Relaxed structures from a DFT study of Si on Ta's site in Ta2O5 (C2/c)

They can include metastable forms and reference structures, such as a clean host or a free molecule. Learned potentials proposed many of the starting structures, and made any amorphous part.

A periodic cell (O50SiTa19, charge +1), relaxed in DD-RSH-CAM:
70
Lattice="6.4114 -7.3006 0.0282 -7.7548 -2.4335 5.341 -5.068 -7.3006 -5.3974" pbc="T T T"
Ta -0.813 -13.396 -4.118
Ta -3.617 -10.929 -3.967
O -5.498 -6.738 -3.878
Si -4.01 -6.134 -3.606
O -1.767 -10.054 -3.372
O -1.808 -14.942 -3.339
O 2.141 -11.994 -2.796
O -4.292 -9.511 -2.787
O -0.852 -7.589 -2.659
O -0.87 -12.387 -2.59
O -7.205 -9.998 -2.62
O -3.42 -6.932 -2.22
O -3.339 -11.855 -2.059
O 3.181 -9.429 -2.009
Ta -1.395 -6.079 -1.591
Ta -7.869 -8.566 -1.469
Ta -1.376 -10.899 -1.449
O 0.387 -10.278 -1.357
Ta -4.164 -13.347 -1.271
Ta 2.184 -10.975 -1.26
Ta -4.308 -8.517 -1.271
O -6.106 -7.902 -1.317
Ta 2.145 -6.077 -1.259
O 0.354 -5.443 -1.339
O -6.02 -12.885 -1.247
O -2.485 -14.308 -0.663
O -2.475 -9.384 -0.714
O -2.457 -4.537 -0.684
O -8.85 -11.817 -0.647
O 3.942 -6.961 -0.645
O -4.949 -10.022 -0.153
O 1.475 -7.535 -0.088
O -4.93 -5.1 -0.125
O -1.521 -7.041 0.03
O 1.509 -2.481 -0.003
O -7.905 -14.365 0.078
O -1.472 -11.889 0.059
O -7.964 -9.543 0.098
O -1.442 -2.16 0.105
O -4.914 -15.295 0.216
O -10.818 -9.366 0.495
O -3.977 -7.62 0.616
O -3.937 -2.759 0.632
O -3.945 -12.556 0.657
O 2.424 -5.16 0.663
Ta -8.321 -11.108 1.194
Ta -2.071 -8.462 1.168
Ta -8.495 -6.075 1.236
Ta -2.111 -3.67 1.211
O -0.328 -9.175 1.3
O -6.707 -6.73 1.301
O -0.319 -4.293 1.298
O -6.632 -11.726 1.374
Ta -4.826 -10.926 1.417
Ta 1.463 -8.529 1.425
Ta -4.939 -6.092 1.404
O -3.134 -10.044 1.961
O -3.117 -5.18 2.033
O -9.368 -7.52 2.091
O -5.623 -9.517 2.556
O -5.639 -4.6 2.564
O 0.789 -7.119 2.659
O -8.489 -5.036 2.737
O -2.148 -7.54 2.753
O -4.622 -6.967 3.333
O -4.614 -2.124 3.33
Ta -2.783 -10.936 3.931
O -1.03 -10.223 3.948
Ta -2.761 -6.107 3.924
Ta -5.69 -3.586 4.037

A periodic cell (O50SiTa19, charge -1), relaxed in DD-RSH-CAM:
70
Lattice="6.4114 -7.3006 0.0282 -7.7548 -2.4335 5.341 -5.068 -7.3006 -5.3974" pbc="T T T"
Ta -0.554 -13.451 -4.138
O -5.183 -6.639 -4.033
Ta -3.622 -11.027 -3.92
Si -3.525 -6.046 -3.858
O -1.725 -14.94 -3.385
O -1.804 -10.054 -3.362
O 2.238 -11.999 -2.822
O -4.293 -9.514 -2.782
O -0.768 -12.442 -2.624
O -7.201 -10.001 -2.625
O -0.783 -7.549 -2.573
O -3.302 -6.92 -2.196
O -3.279 -11.878 -2.033
O 3.111 -9.415 -2.022
Ta -1.489 -11.004 -1.477
Ta -7.844 -8.516 -1.494
Ta -1.454 -6.057 -1.495
O 0.325 -10.364 -1.401
O -6.065 -7.847 -1.4
O 0.334 -5.418 -1.363
O -6.093 -12.761 -1.337
Ta 2.113 -10.999 -1.323
Ta -4.261 -8.458 -1.324
Ta 2.126 -6.059 -1.193
Ta -4.356 -13.545 -1.122
O -2.43 -14.282 -0.675
O -8.884 -11.821 -0.69
O -2.464 -9.397 -0.707
O -2.458 -4.533 -0.702
O 3.995 -6.969 -0.634
O -4.946 -9.934 -0.123
O 1.478 -7.542 -0.081
O -4.943 -5.117 -0.12
O -4.893 -14.9 0.043
O -1.524 -7.042 0.035
O 1.472 -2.646 -0.029
O -7.885 -14.358 0.056
O -1.491 -11.931 0.101
O -7.881 -9.469 0.059
O -1.479 -2.171 0.087
O -3.969 -7.595 0.639
O -3.962 -2.766 0.638
O -3.968 -12.481 0.663
O -10.413 -9.94 0.68
O 2.446 -5.188 0.664
Ta -8.604 -10.916 1.209
Ta -2.134 -8.52 1.216
Ta -8.556 -6.121 1.201
Ta -2.14 -3.652 1.216
O -6.787 -11.558 1.297
O -0.338 -9.141 1.316
O -6.763 -6.735 1.324
O -0.357 -4.317 1.315
Ta -5.007 -10.922 1.388
Ta -4.985 -6.059 1.439
Ta 1.466 -8.525 1.459
O -9.6 -7.679 1.925
O -3.124 -10.056 1.987
O -3.143 -5.181 2.007
O -5.584 -9.482 2.599
O -5.622 -4.611 2.627
O -2.157 -7.525 2.748
O 0.803 -7.108 2.651
O -8.578 -5.157 2.753
O -4.629 -6.968 3.342
O -4.615 -2.115 3.342
Ta -2.827 -10.964 3.892
Ta -2.811 -6.055 3.924
O -1.046 -10.293 3.995
Ta -5.683 -3.601 4.176

A periodic cell (O50SiTa19, net moment 1 μB), relaxed in DD-RSH-CAM:
70
Lattice="6.4114 -7.3006 0.0282 -7.7548 -2.4335 5.341 -5.068 -7.3006 -5.3974" pbc="T T T"
Ta -0.58 -13.435 -4.14
O -5.206 -6.592 -4.003
Ta -3.615 -11.027 -3.918
Si -3.614 -5.899 -3.776
O -1.729 -14.95 -3.356
O -1.782 -10.055 -3.369
O 2.188 -11.912 -2.797
O -4.29 -9.499 -2.804
O -0.783 -12.432 -2.621
O -7.21 -10.02 -2.611
O -0.793 -7.558 -2.611
O -3.339 -6.89 -2.203
O -3.286 -11.865 -2.043
O 3.137 -9.397 -1.995
Ta -1.488 -11.008 -1.466
Ta -7.85 -8.529 -1.49
Ta -1.451 -6.061 -1.514
O 0.315 -10.33 -1.375
O -6.079 -7.884 -1.363
O 0.333 -5.427 -1.381
O -6.094 -12.764 -1.348
Ta 2.104 -10.938 -1.267
Ta -4.254 -8.463 -1.34
Ta 2.127 -6.063 -1.209
Ta -4.357 -13.536 -1.12
O -2.436 -14.297 -0.674
O -8.88 -11.829 -0.693
O -2.475 -9.4 -0.716
O -2.454 -4.538 -0.696
O 3.996 -6.972 -0.629
O -4.943 -9.95 -0.136
O 1.48 -7.541 -0.081
O -4.942 -5.123 -0.135
O -1.52 -7.057 0.017
O 1.502 -2.578 0.002
O -4.914 -14.869 0.071
O -7.893 -14.353 0.051
O -1.481 -11.939 0.105
O -8 -9.506 0.077
O -1.459 -2.172 0.113
O -3.96 -7.621 0.619
O -3.951 -2.764 0.647
O -3.937 -12.479 0.655
O -10.503 -9.841 0.715
O 2.445 -5.181 0.653
Ta -8.443 -11.022 1.228
Ta -2.095 -8.525 1.2
Ta -8.541 -6.127 1.207
Ta -2.13 -3.667 1.222
O -6.703 -11.631 1.333
O -0.32 -9.158 1.313
O -6.758 -6.772 1.301
O -0.341 -4.32 1.306
Ta -4.908 -10.902 1.392
Ta -4.969 -6.122 1.382
Ta 1.473 -8.507 1.464
O -9.643 -7.662 1.936
O -3.108 -10.065 1.978
O -3.157 -5.194 1.996
O -5.662 -4.65 2.548
O -5.58 -9.484 2.583
O -2.152 -7.536 2.733
O 0.804 -7.113 2.659
O -8.567 -5.165 2.758
O -4.632 -6.973 3.325
O -4.633 -2.148 3.349
Ta -2.805 -10.972 3.921
Ta -2.808 -6.073 3.902
O -1.026 -10.307 3.974
Ta -5.672 -3.679 4.056

A periodic cell (O50SiTa19, charge +3, net moment 2 μB), relaxed in HSE06:
70
Lattice="6.4114 -7.3006 0.0282 -7.7548 -2.4335 5.341 -5.068 -7.3006 -5.3974" pbc="T T T"
Ta -0.67 -13.427 -4.15
Ta -3.485 -10.934 -4.069
O -5.391 -6.985 -4.007
Si -3.952 -7.621 -3.547
O -1.787 -10.052 -3.413
O -1.801 -14.886 -3.324
O -4.258 -9.158 -2.969
O -0.761 -12.401 -2.621
O -7.195 -9.938 -2.564
O -0.855 -7.587 -2.566
O -3.279 -11.646 -2.061
O -3.44 -6.995 -2.106
O 3.119 -9.495 -2.04
Ta -1.327 -10.895 -1.464
Ta -7.879 -8.45 -1.46
Ta -1.463 -6.063 -1.533
O 0.464 -10.281 -1.407
Ta -4.19 -13.065 -1.275
O -6.056 -12.686 -1.304
O -6.09 -7.855 -1.267
O 0.315 -5.437 -1.266
Ta 2.11 -6.055 -1.239
Ta -4.356 -8.617 -0.991
Ta 2.21 -10.789 -0.844
O -2.576 -14.219 -0.678
O -8.886 -11.799 -0.714
O -2.46 -9.4 -0.677
O 3.948 -6.962 -0.646
O -2.487 -4.506 -0.643
O -5.005 -10.167 -0.189
O -4.94 -5.146 -0.192
O 1.423 -2.716 -0.223
O -5.223 -14.894 -0.133
O 1.469 -7.543 -0.09
O -1.439 -11.884 0.038
O -7.841 -14.365 0.081
O -7.974 -9.42 0.118
O -1.551 -7.027 0.104
O -1.49 -2.197 0.1
O -3.974 -12.528 0.661
O -10.524 -10.152 0.678
O -4.014 -7.664 0.659
O 2.479 -5.187 0.673
O -3.996 -2.705 0.768
O -5.192 -14.831 1.048
Ta -8.472 -10.945 1.181
Ta -2.051 -8.497 1.233
Ta -8.515 -6.089 1.246
O -6.747 -11.669 1.342
O -6.719 -6.747 1.31
Ta -1.972 -3.663 1.323
O -0.31 -9.194 1.372
Ta -4.986 -6.036 1.446
Ta -4.971 -10.976 1.547
O -0.23 -4.287 1.48
Ta 1.388 -8.314 1.563
O -3.176 -10.04 2.014
O -3.091 -5.165 2.013
O -9.378 -7.495 2.129
O -5.682 -9.478 2.539
O -5.629 -4.533 2.486
O 0.729 -6.916 2.649
O -8.471 -4.995 2.727
O -2.124 -7.533 2.804
O -4.636 -6.94 3.328
O -4.653 -2.032 3.373
Ta -2.721 -10.906 3.923
Ta -2.767 -6.067 3.914
O -0.989 -10.194 4.072
Ta -5.616 -3.594 4.062

A periodic cell (O50SiTa19, charge +3, net moment 2 μB), relaxed in DD-RSH-CAM:
70
Lattice="6.4114 -7.3006 0.0282 -7.7548 -2.4335 5.341 -5.068 -7.3006 -5.3974" pbc="T T T"
Ta -0.659 -13.439 -4.156
Ta -3.48 -10.936 -4.066
O -5.376 -6.989 -4.011
Si -3.955 -7.631 -3.558
O -1.789 -10.053 -3.409
O -1.802 -14.881 -3.319
O -4.254 -9.153 -2.981
O -0.769 -12.4 -2.647
O -7.208 -9.937 -2.591
O -0.873 -7.573 -2.596
O -3.284 -11.668 -2.07
O -3.448 -7.01 -2.132
O 3.118 -9.498 -2.046
Ta -1.46 -6.06 -1.559
Ta -1.328 -10.908 -1.475
Ta -7.883 -8.467 -1.468
O 0.462 -10.312 -1.406
Ta -4.174 -13.08 -1.263
O -6.039 -12.739 -1.289
O -6.097 -7.895 -1.276
O 0.317 -5.468 -1.284
Ta 2.117 -6.058 -1.229
Ta -4.358 -8.622 -1.003
Ta 2.209 -10.789 -0.846
O -2.572 -14.228 -0.672
O -8.878 -11.817 -0.707
O -2.468 -9.418 -0.683
O 3.949 -6.975 -0.641
O -2.494 -4.506 -0.648
O -4.994 -10.156 -0.176
O -4.924 -5.13 -0.163
O 1.44 -2.72 -0.21
O 1.479 -7.526 -0.065
O -1.442 -11.899 0.011
O -5.171 -14.859 0.072
O -7.851 -14.393 0.054
O -7.99 -9.439 0.097
O -1.57 -7.035 0.067
O -1.501 -2.203 0.081
O -4.019 -7.663 0.635
O -3.95 -12.502 0.652
O -10.539 -10.168 0.678
O 2.481 -5.183 0.665
O -3.999 -2.696 0.751
O -5.365 -14.595 1.205
Ta -8.473 -10.951 1.171
Ta -2.056 -8.488 1.205
Ta -8.509 -6.078 1.238
O -6.743 -11.632 1.344
O -6.714 -6.716 1.306
Ta -1.972 -3.663 1.306
O -0.315 -9.156 1.362
Ta -4.959 -10.965 1.55
Ta -4.978 -6.039 1.453
O -0.229 -4.259 1.473
Ta 1.39 -8.319 1.567
O -3.175 -10.032 2.021
O -3.081 -5.159 2.021
O -9.371 -7.472 2.125
O -5.609 -4.551 2.506
O -5.662 -9.489 2.562
O 0.744 -6.942 2.678
O -8.481 -4.987 2.711
O -2.133 -7.525 2.771
O -4.628 -6.954 3.321
O -4.649 -2.051 3.365
Ta -2.716 -10.91 3.914
Ta -2.755 -6.081 3.904
O -0.982 -10.232 4.064
Ta -5.61 -3.607 4.071
